Relaxed structures from a DFT study of PH3 adsorbed on bare Ni(111)

They can include metastable forms and reference structures, such as a clean host or a free molecule. Learned potentials proposed many of the starting structures, and made any amorphous part.

A slab (H3Ni64P, net moment 49.1 μB), relaxed in r2SCAN+rVV10 with the first 32 atoms held:
68
Lattice="9.8011 0 0 -4.9006 8.488 0 0 0 23" pbc="T T F"
Ni 0 1.415 5
Ni 2.45 1.415 5
Ni 4.901 1.415 5
Ni 7.351 1.415 5
Ni -1.225 3.537 5
Ni 1.225 3.537 5
Ni 3.675 3.537 5
Ni 6.126 3.537 5
Ni -2.45 5.659 5
Ni 0 5.659 5
Ni 2.45 5.659 5
Ni 4.901 5.659 5
Ni -3.675 7.781 5
Ni -1.225 7.781 5
Ni 1.225 7.781 5
Ni 3.675 7.781 5
Ni 1.225 0.707 7.001
Ni 3.675 0.707 7.001
Ni 6.126 0.707 7.001
Ni 8.576 0.707 7.001
Ni 0 2.829 7.001
Ni 2.45 2.829 7.001
Ni 4.901 2.829 7.001
Ni 7.351 2.829 7.001
Ni -1.225 4.951 7.001
Ni 1.225 4.951 7.001
Ni 3.675 4.951 7.001
Ni 6.126 4.951 7.001
Ni -2.45 7.073 7.001
Ni 0 7.073 7.001
Ni 2.45 7.073 7.001
Ni 4.901 7.073 7.001
Ni -1.212 2.119 8.989
Ni 1.24 2.112 8.987
Ni 3.689 2.111 8.99
Ni 6.138 2.116 8.989
Ni -2.435 4.249 9.001
Ni 0.008 4.241 8.985
Ni 2.463 4.237 8.988
Ni 4.916 4.239 8.99
Ni -3.656 6.357 8.99
Ni -1.212 6.364 9.001
Ni 1.23 6.359 8.991
Ni 3.691 6.358 8.99
Ni -4.878 8.475 8.987
Ni -2.43 8.473 9.003
Ni 0 8.472 9.012
Ni 2.461 8.481 8.987
Ni 0.022 1.403 10.974
Ni 2.46 1.433 10.967
Ni 4.936 1.429 10.975
Ni 7.378 1.402 10.973
Ni -1.199 3.505 10.97
Ni 1.247 3.526 10.974
Ni 3.694 3.53 10.977
Ni 6.141 3.515 10.973
Ni -2.446 5.612 11.03
Ni 0.051 5.626 10.965
Ni 2.472 5.646 10.977
Ni 4.9 5.641 10.971
Ni -3.687 7.779 10.958
Ni 1.28 7.774 10.969
Ni 3.697 7.77 10.974
Ni -1.173 7.812 11.093
H -1.048 8.031 12.65
P -1.869 6.636 12.786
H -0.937 6.113 13.719
H -2.781 7.186 13.723

A slab (H3Ni64P, net moment 49.5 μB), relaxed in r2SCAN+rVV10 with the first 32 atoms held:
68
Lattice="9.8011 0 0 -4.9006 8.488 0 0 0 23" pbc="T T F"
Ni 0 1.415 5
Ni 2.45 1.415 5
Ni 4.901 1.415 5
Ni 7.351 1.415 5
Ni -1.225 3.537 5
Ni 1.225 3.537 5
Ni 3.675 3.537 5
Ni 6.126 3.537 5
Ni -2.45 5.659 5
Ni 0 5.659 5
Ni 2.45 5.659 5
Ni 4.901 5.659 5
Ni -3.675 7.781 5
Ni -1.225 7.781 5
Ni 1.225 7.781 5
Ni 3.675 7.781 5
Ni 1.225 0.707 7.001
Ni 3.675 0.707 7.001
Ni 6.126 0.707 7.001
Ni 8.576 0.707 7.001
Ni 0 2.829 7.001
Ni 2.45 2.829 7.001
Ni 4.901 2.829 7.001
Ni 7.351 2.829 7.001
Ni -1.225 4.951 7.001
Ni 1.225 4.951 7.001
Ni 3.675 4.951 7.001
Ni 6.126 4.951 7.001
Ni -2.45 7.073 7.001
Ni 0 7.073 7.001
Ni 2.45 7.073 7.001
Ni 4.901 7.073 7.001
Ni -1.21 2.119 8.99
Ni 1.236 2.119 8.992
Ni 3.688 2.115 8.991
Ni 6.137 2.115 8.99
Ni -2.434 4.238 8.99
Ni 0.012 4.247 9
Ni 2.458 4.239 8.991
Ni 4.913 4.236 8.991
Ni -3.657 6.357 8.993
Ni -1.205 6.355 8.998
Ni 1.23 6.352 9
Ni 3.683 6.358 8.991
Ni -4.888 8.48 8.991
Ni -2.434 8.477 8.992
Ni 0.013 8.476 8.99
Ni 2.459 8.476 8.992
Ni 0.02 1.399 10.977
Ni 2.471 1.403 10.978
Ni 4.921 1.406 10.977
Ni 7.371 1.403 10.975
Ni -1.213 3.509 10.966
Ni 1.255 3.509 10.969
Ni 3.699 3.523 10.978
Ni 6.143 3.523 10.977
Ni -2.449 5.647 10.968
Ni 2.491 5.646 10.969
Ni 4.921 5.646 10.978
Ni -3.658 7.771 10.978
Ni -1.216 7.786 10.967
Ni 1.254 7.783 10.966
Ni 3.699 7.77 10.977
Ni 0.019 5.647 11.068
P 0.007 5.651 13.173
H 0.605 4.58 13.878
H -1.224 5.67 13.87
H 0.634 6.708 13.875

A slab (H3Ni64P, net moment 49.3 μB), relaxed in r2SCAN+rVV10 with the first 32 atoms held:
68
Lattice="9.8011 0 0 -4.9006 8.488 0 0 0 23" pbc="T T F"
Ni 0 1.415 5
Ni 2.45 1.415 5
Ni 4.901 1.415 5
Ni 7.351 1.415 5
Ni -1.225 3.537 5
Ni 1.225 3.537 5
Ni 3.675 3.537 5
Ni 6.126 3.537 5
Ni -2.45 5.659 5
Ni 0 5.659 5
Ni 2.45 5.659 5
Ni 4.901 5.659 5
Ni -3.675 7.781 5
Ni -1.225 7.781 5
Ni 1.225 7.781 5
Ni 3.675 7.781 5
Ni 1.225 0.707 7.001
Ni 3.675 0.707 7.001
Ni 6.126 0.707 7.001
Ni 8.576 0.707 7.001
Ni 0 2.829 7.001
Ni 2.45 2.829 7.001
Ni 4.901 2.829 7.001
Ni 7.351 2.829 7.001
Ni -1.225 4.951 7.001
Ni 1.225 4.951 7.001
Ni 3.675 4.951 7.001
Ni 6.126 4.951 7.001
Ni -2.45 7.073 7.001
Ni 0 7.073 7.001
Ni 2.45 7.073 7.001
Ni 4.901 7.073 7.001
Ni -1.211 2.113 8.989
Ni 1.24 2.111 8.99
Ni 3.688 2.111 8.989
Ni 6.137 2.11 8.99
Ni -2.435 4.24 8.99
Ni 0.013 4.249 8.998
Ni 2.459 4.239 8.989
Ni 4.912 4.237 8.989
Ni -3.66 6.361 8.99
Ni -1.21 6.36 8.985
Ni 1.229 6.364 8.997
Ni 3.684 6.36 8.99
Ni -4.884 8.48 8.99
Ni -2.422 8.472 9.008
Ni 0.013 8.477 8.987
Ni 2.451 8.474 9
Ni 0.02 1.404 10.977
Ni 2.464 1.412 10.974
Ni 4.917 1.43 10.963
Ni 7.377 1.413 10.972
Ni -1.21 3.517 10.972
Ni 1.249 3.521 10.975
Ni 3.694 3.527 10.978
Ni 6.145 3.525 10.977
Ni -2.455 5.636 10.965
Ni 0.017 5.623 11.008
Ni 2.486 5.637 10.972
Ni 4.918 5.647 10.979
Ni -3.666 7.77 10.974
Ni -1.209 7.768 11.032
Ni 1.268 7.783 11.021
Ni 3.703 7.768 10.975
P -0.19 7.212 12.854
H 1.048 7.734 13.342
H -0.085 5.922 13.447
H -1.02 7.795 13.854

A slab (H3Ni64P, net moment 48.5 μB), relaxed in r2SCAN+rVV10 with the first 32 atoms held:
68
Lattice="9.8011 0 0 -4.9006 8.488 0 0 0 23" pbc="T T F"
Ni 0 1.415 5
Ni 2.45 1.415 5
Ni 4.901 1.415 5
Ni 7.351 1.415 5
Ni -1.225 3.537 5
Ni 1.225 3.537 5
Ni 3.675 3.537 5
Ni 6.126 3.537 5
Ni -2.45 5.659 5
Ni 0 5.659 5
Ni 2.45 5.659 5
Ni 4.901 5.659 5
Ni -3.675 7.781 5
Ni -1.225 7.781 5
Ni 1.225 7.781 5
Ni 3.675 7.781 5
Ni 1.225 0.707 7.001
Ni 3.675 0.707 7.001
Ni 6.126 0.707 7.001
Ni 8.576 0.707 7.001
Ni 0 2.829 7.001
Ni 2.45 2.829 7.001
Ni 4.901 2.829 7.001
Ni 7.351 2.829 7.001
Ni -1.225 4.951 7.001
Ni 1.225 4.951 7.001
Ni 3.675 4.951 7.001
Ni 6.126 4.951 7.001
Ni -2.45 7.073 7.001
Ni 0 7.073 7.001
Ni 2.45 7.073 7.001
Ni 4.901 7.073 7.001
Ni -1.208 2.121 8.993
Ni 1.238 2.123 8.998
Ni 3.676 2.119 8.994
Ni 6.134 2.114 8.991
Ni -2.432 4.241 8.995
Ni 0.021 4.245 9.012
Ni 2.447 4.239 8.998
Ni 4.899 4.235 8.993
Ni 1.229 6.347 8.996
Ni -3.661 6.359 8.985
Ni -1.21 6.357 8.997
Ni 3.686 6.358 8.982
Ni -4.888 8.486 8.987
Ni -2.433 8.485 8.98
Ni 0.006 8.472 8.995
Ni 2.453 8.472 8.993
Ni -0.001 1.38 10.991
Ni 2.478 1.379 10.991
Ni 4.915 1.404 10.971
Ni 7.359 1.403 10.973
Ni -1.253 3.502 10.981
Ni 3.726 3.521 10.995
Ni 6.137 3.523 10.975
Ni -2.465 5.649 10.994
Ni 4.936 5.649 10.965
Ni 2.548 5.697 10.992
Ni -3.674 7.762 10.96
Ni -1.227 7.788 10.989
Ni 1.251 7.802 10.99
Ni 3.702 7.787 10.964
Ni 1.236 3.459 11.094
Ni -0.049 5.678 11.092
H 1.253 2.048 11.949
H -1.253 6.385 11.956
P 1.335 5 12.526
H 1.309 4.98 13.944

A slab (H3Ni64P, net moment 39 μB), relaxed in rev-vdW-DF2 with the first 32 atoms held:
68
Lattice="9.8913 0 0 -4.9457 8.5661 0 0 0 23.2116" pbc="T T F"
Ni 0 1.428 5.046
Ni 2.472 1.428 5.046
Ni 4.946 1.428 5.046
Ni 7.419 1.428 5.046
Ni -1.236 3.57 5.046
Ni 1.236 3.57 5.046
Ni 3.709 3.57 5.046
Ni 6.182 3.57 5.046
Ni -2.473 5.711 5.046
Ni 0 5.711 5.046
Ni 2.473 5.711 5.046
Ni 4.946 5.711 5.046
Ni -3.709 7.853 5.046
Ni -1.236 7.853 5.046
Ni 1.236 7.853 5.046
Ni 3.709 7.853 5.046
Ni 1.236 0.714 7.065
Ni 3.709 0.714 7.065
Ni 6.182 0.714 7.065
Ni 8.655 0.714 7.065
Ni 0 2.855 7.065
Ni 2.472 2.855 7.065
Ni 4.946 2.855 7.065
Ni 7.419 2.855 7.065
Ni -1.236 4.997 7.065
Ni 1.236 4.997 7.065
Ni 3.709 4.997 7.065
Ni 6.182 4.997 7.065
Ni -2.473 7.138 7.065
Ni 0 7.138 7.065
Ni 2.473 7.138 7.065
Ni 4.946 7.138 7.065
Ni -1.232 2.136 9.073
Ni 1.243 2.135 9.074
Ni 3.713 2.135 9.07
Ni 6.187 2.134 9.074
Ni -2.465 4.282 9.077
Ni 0.006 4.286 9.07
Ni 2.476 4.282 9.074
Ni 4.951 4.279 9.076
Ni -3.702 6.424 9.076
Ni -1.23 6.43 9.079
Ni 1.243 6.433 9.091
Ni 3.715 6.424 9.077
Ni -4.94 8.563 9.077
Ni -2.456 8.557 9.092
Ni 0.01 8.556 9.091
Ni 2.466 8.555 9.101
Ni 0.008 1.43 11.075
Ni 2.464 1.44 11.07
Ni 7.443 1.45 11.068
Ni 4.947 1.457 11.058
Ni -1.228 3.567 11.073
Ni 1.242 3.567 11.071
Ni 3.717 3.565 11.071
Ni 6.19 3.567 11.075
Ni -2.48 5.696 11.071
Ni -0.001 5.676 11.057
Ni 2.503 5.683 11.066
Ni 4.957 5.702 11.077
Ni 3.745 7.846 11.08
Ni -3.713 7.85 11.074
Ni -1.274 7.854 11.149
Ni 1.3 7.85 11.203
H 1.57 7.838 12.767
P -0.067 7.823 12.907
H -0.054 6.74 13.834
H 4.888 0.323 13.855

A slab (H3Ni64P, net moment 39.3 μB), relaxed in vdW-DF2 with the first 32 atoms held:
68
Lattice="10.2343 0 0 -5.1172 8.8632 0 0 0 24.0166" pbc="T T F"
Ni 0 1.478 5.221
Ni 2.558 1.478 5.221
Ni 5.118 1.478 5.221
Ni 7.676 1.478 5.221
Ni -1.279 3.693 5.221
Ni 1.279 3.693 5.221
Ni 3.837 3.693 5.221
Ni 6.397 3.693 5.221
Ni -2.558 5.909 5.221
Ni 0 5.909 5.221
Ni 2.558 5.909 5.221
Ni 5.118 5.909 5.221
Ni -3.837 8.125 5.221
Ni -1.279 8.125 5.221
Ni 1.279 8.125 5.221
Ni 3.837 8.125 5.221
Ni 1.279 0.738 7.31
Ni 3.837 0.738 7.31
Ni 6.397 0.738 7.31
Ni 8.955 0.738 7.31
Ni 0 2.954 7.31
Ni 2.558 2.954 7.31
Ni 5.118 2.954 7.31
Ni 7.676 2.954 7.31
Ni -1.279 5.17 7.31
Ni 1.279 5.17 7.31
Ni 3.837 5.17 7.31
Ni 6.397 5.17 7.31
Ni -2.558 7.386 7.31
Ni 0 7.386 7.31
Ni 2.558 7.386 7.31
Ni 5.118 7.386 7.31
Ni 0.005 0 9.388
Ni 7.671 0 9.388
Ni -1.279 2.215 9.389
Ni 1.281 2.21 9.388
Ni 3.838 2.213 9.385
Ni 6.395 2.211 9.389
Ni -2.555 4.435 9.389
Ni -0.003 4.435 9.388
Ni 2.558 4.431 9.39
Ni 5.119 4.43 9.391
Ni -3.835 6.648 9.386
Ni 1.278 6.648 9.385
Ni 3.838 6.648 9.39
Ni -1.279 6.666 9.419
Ni -2.541 8.854 9.42
Ni -0.016 8.852 9.419
Ni 2.544 1.499 11.447
Ni 5.125 1.499 11.442
Ni -2.573 5.891 11.447
Ni 0.012 5.889 11.442
Ni -3.866 8.125 11.442
Ni 1.3 8.124 11.448
Ni -0.006 1.48 11.46
Ni 7.676 1.48 11.459
Ni -1.282 3.69 11.459
Ni 1.277 3.693 11.459
Ni 3.836 3.699 11.458
Ni 6.395 3.695 11.46
Ni 2.56 5.907 11.459
Ni 5.11 5.907 11.458
Ni 3.834 8.126 11.459
Ni -1.282 8.126 11.657
P -1.277 8.121 13.854
H -0.563 7.115 14.547
H -2.504 8.004 14.549
H 4.353 0.377 14.552

A slab (H3Ni64P, net moment 41.3 μB), relaxed in RPBE with the first 32 atoms held:
68
Lattice="10.0491 0 0 -5.0245 8.7028 0 0 0 23.5819" pbc="T T F"
Ni 0 1.451 5.126
Ni 2.512 1.451 5.126
Ni 5.025 1.451 5.126
Ni 7.537 1.451 5.126
Ni -1.256 3.627 5.126
Ni 1.256 3.627 5.126
Ni 3.768 3.627 5.126
Ni 6.281 3.627 5.126
Ni -2.512 5.802 5.126
Ni 0 5.802 5.126
Ni 2.512 5.802 5.126
Ni 5.025 5.802 5.126
Ni -3.768 7.978 5.126
Ni -1.256 7.978 5.126
Ni 1.256 7.978 5.126
Ni 3.768 7.978 5.126
Ni 1.256 0.725 7.178
Ni 3.768 0.725 7.178
Ni 6.281 0.725 7.178
Ni 8.793 0.725 7.178
Ni 0 2.901 7.178
Ni 2.512 2.901 7.178
Ni 5.025 2.901 7.178
Ni 7.537 2.901 7.178
Ni -1.256 5.076 7.178
Ni 1.256 5.076 7.178
Ni 3.768 5.076 7.178
Ni 6.281 5.076 7.178
Ni -2.512 7.252 7.178
Ni 0 7.252 7.178
Ni 2.512 7.252 7.178
Ni 5.025 7.252 7.178
Ni -1.25 2.168 9.214
Ni 1.265 2.168 9.215
Ni 3.774 2.168 9.211
Ni 6.287 2.167 9.215
Ni 5.032 4.347 9.216
Ni -2.503 4.35 9.218
Ni 0.007 4.354 9.211
Ni 2.517 4.35 9.214
Ni -3.759 6.526 9.217
Ni -1.248 6.534 9.224
Ni 1.264 6.537 9.235
Ni 3.775 6.526 9.218
Ni -5.017 8.698 9.219
Ni -2.491 8.692 9.238
Ni 0.012 8.693 9.234
Ni 2.505 8.689 9.248
Ni 0.012 1.45 11.242
Ni 2.507 1.461 11.238
Ni 5.031 1.481 11.226
Ni 7.567 1.471 11.236
Ni -1.244 3.621 11.239
Ni 1.266 3.621 11.238
Ni 3.781 3.621 11.238
Ni 6.293 3.623 11.241
Ni -2.516 5.785 11.238
Ni 0.004 5.761 11.225
Ni 2.547 5.772 11.235
Ni 5.04 5.792 11.244
Ni -3.767 7.973 11.243
Ni 3.807 7.969 11.247
Ni -1.282 7.978 11.336
Ni 1.319 7.973 11.394
H 1.535 7.965 12.993
P -0.075 7.968 13.118
H 4.959 0.332 14.067
H -0.075 6.898 14.063

A slab (H3Ni64P, net moment 38 μB), relaxed in rev-vdW-DF2 with the first 32 atoms held:
68
Lattice="9.8913 0 0 -4.9457 8.5661 0 0 0 23.2116" pbc="T T F"
Ni 0 1.428 5.046
Ni 2.472 1.428 5.046
Ni 4.946 1.428 5.046
Ni 7.419 1.428 5.046
Ni -1.236 3.57 5.046
Ni 1.236 3.57 5.046
Ni 3.709 3.57 5.046
Ni 6.182 3.57 5.046
Ni -2.473 5.711 5.046
Ni 0 5.711 5.046
Ni 2.473 5.711 5.046
Ni 4.946 5.711 5.046
Ni -3.709 7.853 5.046
Ni -1.236 7.853 5.046
Ni 1.236 7.853 5.046
Ni 3.709 7.853 5.046
Ni 1.236 0.714 7.065
Ni 3.709 0.714 7.065
Ni 6.182 0.714 7.065
Ni 8.655 0.714 7.065
Ni 0 2.855 7.065
Ni 2.472 2.855 7.065
Ni 4.946 2.855 7.065
Ni 7.419 2.855 7.065
Ni -1.236 4.997 7.065
Ni 1.236 4.997 7.065
Ni 3.709 4.997 7.065
Ni 6.182 4.997 7.065
Ni -2.473 7.138 7.065
Ni 0 7.138 7.065
Ni 2.473 7.138 7.065
Ni 4.946 7.138 7.065
Ni 0.007 0 9.071
Ni -1.227 2.141 9.079
Ni 1.241 2.146 9.081
Ni 3.709 2.139 9.082
Ni 6.188 2.136 9.075
Ni -2.463 4.282 9.079
Ni 0.012 4.284 9.1
Ni 2.471 4.277 9.086
Ni 4.945 4.278 9.077
Ni -3.7 6.421 9.07
Ni -1.224 6.415 9.083
Ni 1.237 6.413 9.086
Ni 3.716 6.421 9.066
Ni -2.465 8.564 9.073
Ni 0.004 8.554 9.082
Ni 2.474 8.555 9.078
Ni -0.01 1.397 11.099
Ni 2.493 1.398 11.095
Ni 4.954 1.419 11.068
Ni 7.422 1.419 11.073
Ni -1.273 3.539 11.074
Ni 3.751 3.555 11.089
Ni 6.187 3.558 11.071
Ni -2.495 5.704 11.097
Ni 4.974 5.707 11.064
Ni 2.569 5.751 11.098
Ni -3.717 7.84 11.062
Ni -1.245 7.866 11.093
Ni 1.254 7.875 11.088
Ni 3.729 7.86 11.065
Ni 1.241 3.495 11.196
Ni -0.053 5.731 11.2
H 1.244 2.061 12.051
H -1.295 6.459 12.052
P 1.347 5.044 12.631
H 1.371 5.032 14.061

A slab (H3Ni64P, net moment 38.4 μB), relaxed in vdW-DF2 with the first 32 atoms held:
68
Lattice="10.2343 0 0 -5.1172 8.8632 0 0 0 24.0166" pbc="T T F"
Ni 0 1.478 5.221
Ni 2.558 1.478 5.221
Ni 5.118 1.478 5.221
Ni 7.676 1.478 5.221
Ni -1.279 3.693 5.221
Ni 1.279 3.693 5.221
Ni 3.837 3.693 5.221
Ni 6.397 3.693 5.221
Ni -2.558 5.909 5.221
Ni 0 5.909 5.221
Ni 2.558 5.909 5.221
Ni 5.118 5.909 5.221
Ni -3.837 8.125 5.221
Ni -1.279 8.125 5.221
Ni 1.279 8.125 5.221
Ni 3.837 8.125 5.221
Ni 1.279 0.738 7.31
Ni 3.837 0.738 7.31
Ni 6.397 0.738 7.31
Ni 8.955 0.738 7.31
Ni 0 2.954 7.31
Ni 2.558 2.954 7.31
Ni 5.118 2.954 7.31
Ni 7.676 2.954 7.31
Ni -1.279 5.17 7.31
Ni 1.279 5.17 7.31
Ni 3.837 5.17 7.31
Ni 6.397 5.17 7.31
Ni -2.558 7.386 7.31
Ni 0 7.386 7.31
Ni 2.558 7.386 7.31
Ni 5.118 7.386 7.31
Ni 0.004 0.004 9.382
Ni 2.567 0.001 9.386
Ni -1.269 2.217 9.39
Ni 1.282 2.227 9.399
Ni 3.832 2.213 9.392
Ni 6.399 2.212 9.386
Ni -2.55 4.435 9.389
Ni 0.014 4.437 9.421
Ni 2.55 4.43 9.406
Ni 5.113 4.428 9.385
Ni -3.83 6.644 9.38
Ni -1.265 6.637 9.402
Ni 1.277 6.631 9.406
Ni 3.837 6.641 9.387
Ni -0.001 8.85 9.393
Ni 2.557 8.852 9.385
Ni 5.119 1.469 11.447
Ni -1.334 3.657 11.445
Ni 5.145 5.904 11.444
Ni -3.858 8.11 11.435
Ni 3.853 8.137 11.445
Ni -0.017 1.445 11.491
Ni 2.578 1.445 11.484
Ni 7.676 1.47 11.452
Ni 3.891 3.676 11.457
Ni 6.397 3.683 11.45
Ni -2.593 5.904 11.489
Ni 2.671 5.959 11.519
Ni -1.296 8.146 11.483
Ni 1.296 8.165 11.458
Ni 1.28 3.605 11.625
Ni -0.078 5.939 11.631
H 1.287 2.113 12.426
H -1.368 6.702 12.427
P 1.382 5.221 13.052
H 1.435 5.209 14.475

A slab (H3Ni64P, net moment 40.4 μB), relaxed in RPBE with the first 32 atoms held:
68
Lattice="10.0491 0 0 -5.0245 8.7028 0 0 0 23.5819" pbc="T T F"
Ni 0 1.451 5.126
Ni 2.512 1.451 5.126
Ni 5.025 1.451 5.126
Ni 7.537 1.451 5.126
Ni -1.256 3.627 5.126
Ni 1.256 3.627 5.126
Ni 3.768 3.627 5.126
Ni 6.281 3.627 5.126
Ni -2.512 5.802 5.126
Ni 0 5.802 5.126
Ni 2.512 5.802 5.126
Ni 5.025 5.802 5.126
Ni -3.768 7.978 5.126
Ni -1.256 7.978 5.126
Ni 1.256 7.978 5.126
Ni 3.768 7.978 5.126
Ni 1.256 0.725 7.178
Ni 3.768 0.725 7.178
Ni 6.281 0.725 7.178
Ni 8.793 0.725 7.178
Ni 0 2.901 7.178
Ni 2.512 2.901 7.178
Ni 5.025 2.901 7.178
Ni 7.537 2.901 7.178
Ni -1.256 5.076 7.178
Ni 1.256 5.076 7.178
Ni 3.768 5.076 7.178
Ni 6.281 5.076 7.178
Ni -2.512 7.252 7.178
Ni 0 7.252 7.178
Ni 2.512 7.252 7.178
Ni 5.025 7.252 7.178
Ni 0.008 0 9.214
Ni -1.244 2.175 9.222
Ni 1.263 2.18 9.223
Ni 3.768 2.173 9.224
Ni 6.287 2.17 9.216
Ni 2.51 4.346 9.228
Ni 5.024 4.346 9.219
Ni -2.5 4.351 9.222
Ni 0.014 4.352 9.242
Ni -3.759 6.523 9.213
Ni -1.242 6.516 9.223
Ni 1.258 6.513 9.228
Ni 3.775 6.521 9.212
Ni -2.503 8.701 9.215
Ni 0.005 8.689 9.225
Ni 2.514 8.691 9.219
Ni 5.033 1.44 11.236
Ni 7.543 1.44 11.24
Ni -1.294 3.593 11.244
Ni 6.288 3.614 11.239
Ni 5.055 5.796 11.233
Ni -3.776 7.963 11.231
Ni 3.79 7.985 11.232
Ni -0.004 1.421 11.269
Ni 2.532 1.42 11.266
Ni 3.816 3.611 11.258
Ni -2.53 5.798 11.268
Ni 2.608 5.84 11.28
Ni -1.264 7.987 11.264
Ni 1.277 8.002 11.257
Ni 1.263 3.549 11.383
Ni -0.053 5.823 11.386
H 1.27 2.095 12.218
H -1.307 6.558 12.221
P 1.363 5.122 12.818
H 1.388 5.117 14.25
